Relaxed structures from a DFT study of the reaction Cl(g) + H* → HCl(g) (abstraction by a radical) at a surface Ge atom next to Ge on H-covered Si(001)-2×1

They can include metastable forms and reference structures, such as a clean host or a free molecule. Learned potentials proposed many of the starting structures, and made any amorphous part.

A slab (Ge2H48Si110), relaxed in r2SCAN+rVV10 with the first 64 atoms held:
160
Lattice="15.3748 0 0 0 15.3748 0 0 0 25" pbc="T T F"
H 1.922 0.789 6
H 5.766 0.789 6
H 9.609 0.789 6
H 13.453 0.789 6
H 1.922 3.055 6
H 5.766 3.055 6
H 9.609 3.055 6
H 13.453 3.055 6
H 1.922 4.633 6
H 5.766 4.633 6
H 9.609 4.633 6
H 13.453 4.633 6
H 1.922 6.899 6
H 5.766 6.899 6
H 9.609 6.899 6
H 13.453 6.899 6
H 1.922 8.476 6
H 5.766 8.476 6
H 9.609 8.476 6
H 13.453 8.476 6
H 1.922 10.742 6
H 5.766 10.742 6
H 9.609 10.742 6
H 13.453 10.742 6
H 1.922 12.32 6
H 5.766 12.32 6
H 9.609 12.32 6
H 13.453 12.32 6
H 1.922 14.586 6
H 5.766 14.586 6
H 9.609 14.586 6
H 13.453 14.586 6
Si 1.922 1.922 6.968
Si 5.766 1.922 6.968
Si 9.609 1.922 6.968
Si 13.453 1.922 6.968
Si 1.922 5.766 6.968
Si 5.766 5.766 6.968
Si 9.609 5.766 6.968
Si 13.453 5.766 6.968
Si 1.922 9.609 6.968
Si 5.766 9.609 6.968
Si 9.609 9.609 6.968
Si 13.453 9.609 6.968
Si 1.922 13.453 6.968
Si 5.766 13.453 6.968
Si 9.609 13.453 6.968
Si 13.453 13.453 6.968
Si 0 1.922 8.327
Si 3.844 1.922 8.327
Si 7.687 1.922 8.327
Si 11.531 1.922 8.327
Si 0 5.766 8.327
Si 3.844 5.766 8.327
Si 7.687 5.766 8.327
Si 11.531 5.766 8.327
Si 0 9.609 8.327
Si 3.844 9.609 8.327
Si 7.687 9.609 8.327
Si 11.531 9.609 8.327
Si 0 13.453 8.327
Si 3.844 13.453 8.327
Si 7.687 13.453 8.327
Si 11.531 13.453 8.327
Si 3.876 0 9.683
Si 7.654 0 9.683
Si 11.565 0 9.683
Si 15.342 0 9.683
Si 3.876 3.843 9.683
Si 7.655 3.844 9.684
Si 11.563 3.843 9.684
Si 15.343 3.843 9.683
Si 3.878 7.687 9.685
Si 7.656 7.687 9.686
Si 11.562 7.687 9.686
Si 15.341 7.687 9.685
Si 3.876 11.532 9.683
Si 7.655 11.531 9.684
Si 11.563 11.531 9.684
Si 15.343 11.532 9.683
Si 1.922 0 10.958
Si 9.609 0 10.955
Si 1.922 3.843 10.958
Si 9.609 3.844 10.96
Si 1.922 7.687 10.958
Si 9.609 7.687 10.966
Si 1.922 11.531 10.958
Si 9.609 11.53 10.96
Si 5.765 0 11.125
Si 13.454 0 11.124
Si 5.764 3.841 11.123
Si 13.454 3.842 11.123
Si 5.768 7.687 11.128
Si 13.451 7.687 11.128
Si 5.764 11.533 11.123
Si 13.454 11.533 11.123
Si 1.922 1.922 12.273
Si 9.609 1.92 12.272
Si 1.922 5.765 12.273
Si 9.609 5.763 12.281
Si 1.922 9.61 12.273
Si 9.609 9.611 12.282
Si 1.922 13.453 12.274
Si 9.609 13.454 12.272
Si 5.765 1.921 12.526
Si 13.454 1.921 12.526
Si 5.763 5.761 12.526
Si 13.455 5.761 12.526
Si 5.763 9.614 12.526
Si 13.455 9.614 12.526
Si 5.765 13.454 12.526
Si 13.454 13.454 12.526
Si 0.109 1.921 13.767
Si 3.734 1.922 13.767
Si 7.796 1.916 13.764
Si 11.422 1.916 13.764
Si 7.79 5.74 13.766
Si 11.428 5.74 13.766
Si 0.11 5.764 13.767
Si 3.734 5.764 13.767
Si 0.11 9.61 13.767
Si 3.734 9.61 13.767
Si 7.79 9.634 13.767
Si 11.428 9.634 13.767
Si 0.109 13.453 13.767
Si 3.734 13.453 13.767
Si 7.796 13.459 13.764
Si 11.422 13.459 13.764
Si 0.718 0 14.987
Si 3.126 0 14.987
Si 8.405 0 14.986
Si 10.813 0 14.986
Si 0.718 3.843 14.987
Si 3.126 3.843 14.987
Si 8.405 3.829 14.99
Si 10.814 3.829 14.99
Si 0.717 7.687 14.985
Si 3.126 7.687 14.985
Ge 8.364 7.687 15.03
Ge 10.854 7.687 15.03
Si 0.718 11.531 14.987
Si 3.126 11.531 14.987
Si 8.405 11.546 14.99
Si 10.813 11.546 14.99
H 0.182 0 16.38
H 3.661 0.001 16.381
H 7.868 -0.001 16.379
H 11.351 0 16.379
H 0.181 3.843 16.38
H 3.662 3.844 16.381
H 7.867 3.829 16.383
H 11.352 3.83 16.382
H 0.183 7.687 16.379
H 3.661 7.688 16.379
H 0.182 11.531 16.381
H 3.662 11.531 16.381
H 7.867 11.546 16.382
H 11.351 11.546 16.383
H 7.805 7.686 16.461
H 11.413 7.687 16.461

A slab (Ge2H47Si110, net moment 1 μB), relaxed in r2SCAN+rVV10 with the first 64 atoms held:
159
Lattice="15.3748 0 0 0 15.3748 0 0 0 25" pbc="T T F"
H 1.922 0.789 6
H 5.766 0.789 6
H 9.609 0.789 6
H 13.453 0.789 6
H 1.922 3.055 6
H 5.766 3.055 6
H 9.609 3.055 6
H 13.453 3.055 6
H 1.922 4.633 6
H 5.766 4.633 6
H 9.609 4.633 6
H 13.453 4.633 6
H 1.922 6.899 6
H 5.766 6.899 6
H 9.609 6.899 6
H 13.453 6.899 6
H 1.922 8.476 6
H 5.766 8.476 6
H 9.609 8.476 6
H 13.453 8.476 6
H 1.922 10.742 6
H 5.766 10.742 6
H 9.609 10.742 6
H 13.453 10.742 6
H 1.922 12.32 6
H 5.766 12.32 6
H 9.609 12.32 6
H 13.453 12.32 6
H 1.922 14.586 6
H 5.766 14.586 6
H 9.609 14.586 6
H 13.453 14.586 6
Si 1.922 1.922 6.968
Si 5.766 1.922 6.968
Si 9.609 1.922 6.968
Si 13.453 1.922 6.968
Si 1.922 5.766 6.968
Si 5.766 5.766 6.968
Si 9.609 5.766 6.968
Si 13.453 5.766 6.968
Si 1.922 9.609 6.968
Si 5.766 9.609 6.968
Si 9.609 9.609 6.968
Si 13.453 9.609 6.968
Si 1.922 13.453 6.968
Si 5.766 13.453 6.968
Si 9.609 13.453 6.968
Si 13.453 13.453 6.968
Si 0 1.922 8.327
Si 3.844 1.922 8.327
Si 7.687 1.922 8.327
Si 11.531 1.922 8.327
Si 0 5.766 8.327
Si 3.844 5.766 8.327
Si 7.687 5.766 8.327
Si 11.531 5.766 8.327
Si 0 9.609 8.327
Si 3.844 9.609 8.327
Si 7.687 9.609 8.327
Si 11.531 9.609 8.327
Si 0 13.453 8.327
Si 3.844 13.453 8.327
Si 7.687 13.453 8.327
Si 11.531 13.453 8.327
Si 3.876 0 9.683
Si 7.654 0 9.683
Si 11.565 0 9.682
Si 15.342 0 9.683
Si 3.875 3.843 9.682
Si 7.655 3.844 9.685
Si 11.563 3.845 9.685
Si 15.343 3.843 9.682
Si 3.877 7.687 9.685
Si 7.656 7.687 9.687
Si 11.561 7.687 9.688
Si 15.34 7.687 9.685
Si 3.875 11.532 9.682
Si 7.655 11.531 9.685
Si 11.563 11.53 9.685
Si 15.343 11.532 9.682
Si 1.922 0 10.958
Si 9.61 0 10.953
Si 1.922 3.843 10.957
Si 9.608 3.845 10.964
Si 1.921 7.687 10.958
Si 9.607 7.687 10.969
Si 1.922 11.532 10.957
Si 9.607 11.529 10.964
Si 5.764 0 11.124
Si 13.454 0 11.124
Si 5.763 3.84 11.122
Si 13.456 3.84 11.121
Si 5.767 7.687 11.128
Si 13.451 7.687 11.129
Si 5.763 11.535 11.122
Si 13.456 11.534 11.121
Si 1.922 1.922 12.273
Si 9.609 1.919 12.271
Si 1.922 5.765 12.273
Si 9.613 5.768 12.289
Si 1.921 9.61 12.273
Si 9.612 9.606 12.289
Si 1.922 13.453 12.274
Si 9.609 13.456 12.271
Si 5.764 1.92 12.526
Si 13.454 1.921 12.525
Si 5.759 5.76 12.523
Si 13.458 5.759 12.524
Si 5.759 9.614 12.523
Si 13.458 9.616 12.524
Si 5.764 13.455 12.526
Si 13.454 13.454 12.526
Si 0.109 1.922 13.767
Si 3.734 1.922 13.767
Si 7.796 1.914 13.763
Si 11.422 1.915 13.763
Si 7.781 5.738 13.768
Si 11.436 5.737 13.769
Si 0.111 5.764 13.767
Si 3.732 5.764 13.768
Si 0.111 9.61 13.767
Si 3.732 9.611 13.767
Si 7.78 9.637 13.768
Si 11.435 9.638 13.769
Si 0.109 13.453 13.767
Si 3.734 13.453 13.767
Si 7.796 13.461 13.763
Si 11.422 13.459 13.763
Si 0.717 0 14.987
Si 3.126 0 14.987
Si 8.405 0 14.986
Si 10.813 0 14.986
Si 0.717 3.843 14.987
Si 3.125 3.842 14.988
Si 8.405 3.826 14.987
Si 10.813 3.827 14.99
Si 0.717 7.687 14.985
Si 3.126 7.688 14.985
Ge 8.371 7.687 15.028
Ge 10.874 7.687 15.031
Si 0.718 11.532 14.987
Si 3.126 11.532 14.987
Si 8.404 11.549 14.986
Si 10.812 11.548 14.99
H 0.182 0 16.38
H 3.661 0.001 16.381
H 7.868 -0.001 16.379
H 11.351 0 16.379
H 0.18 3.843 16.38
H 3.661 3.843 16.381
H 7.868 3.825 16.38
H 11.35 3.825 16.383
H 0.182 7.687 16.378
H 3.66 7.689 16.379
H 0.181 11.53 16.381
H 3.663 11.531 16.38
H 11.348 11.549 16.384
H 7.867 11.55 16.379
H 11.437 7.688 16.46
